Relaxed crystal structures

Au2GeS3 (Cmc21), relaxed in r2SCAN:
{"group": "Cmc2_1", "cell": {"a": 13.183, "b": 7.087, "c": 6.143}, "sites": [["Au", "8b", 0.2446, 0.2679, 0.12], ["Ge", "4a", 0, 0.3527, 0.4573], ["S", "4a", 0, 0.3568, 0.8274], ["S", "8b", 0.1291, 0.1557, 0.372]]}

Au2GeS3 (Cmc21), relaxed in r2SCAN:
{"group": "Cmc2_1", "cell": {"a": 7.259, "b": 15.415, "c": 6.019}, "sites": [["Au", "8b", 0.2719, 0.2509, 0.625], ["Ge", "4a", 0, 0.0715, 0.4627], ["S", "4a", 0, 0.0641, 0.837], ["S", "8b", 0.2679, 0.1361, 0.3753]]}

GePS (Cmcm), relaxed in r2SCAN:
{"group": "Cmcm", "cell": {"a": 10.635, "b": 5.798, "c": 9.377}, "sites": [["Ge", "8g", 0.1395, 0.0409, 0.25], ["P", "8f", 0, 0.1581, 0.0653], ["S", "8g", 0.161, 0.6527, 0.25]]}

Ge2P2S (Cmc21), relaxed in r2SCAN:
{"group": "Cmc2_1", "cell": {"a": 10.978, "b": 6.495, "c": 6.135}, "sites": [["Ge", "8b", 0.168, 0.1571, 0], ["S", "4a", 0, 0.3138, 0.8688], ["P", "8b", 0.1538, 0.1837, 0.3816]]}

GeSi2C3 (Cmc21), relaxed in r2SCAN:
{"group": "Cmc2_1", "cell": {"a": 9.369, "b": 5.407, "c": 5.134}, "sites": [["Si", "8b", 0.1683, 0.1652, 0], ["Ge", "4a", 0, 0.3302, 0.502], ["C", "4a", 0, 0.3212, 0.8877], ["C", "8b", 0.1728, 0.1606, 0.37]]}

Ge2SiC3 (Cmc21), relaxed in r2SCAN:
{"group": "Cmc2_1", "cell": {"a": 9.515, "b": 5.491, "c": 5.218}, "sites": [["Ge", "8b", 0.1652, 0.1683, 0], ["Si", "4a", 0, 0.3364, 0.4982], ["C", "4a", 0, 0.3453, 0.8628], ["C", "8b", 0.1608, 0.1726, 0.38]]}

Ge2N3H (Cmc21), relaxed in r2SCAN:
{"group": "Cmc2_1", "cell": {"a": 9.667, "b": 5.656, "c": 5.075}, "sites": [["Ge", "8b", 0.1719, 0.1648, 0], ["H", "4a", 0, 0.3896, 0.7697], ["N", "4a", 0, 0.2835, 0.932], ["N", "8b", 0.2021, 0.1286, 0.3539]]}
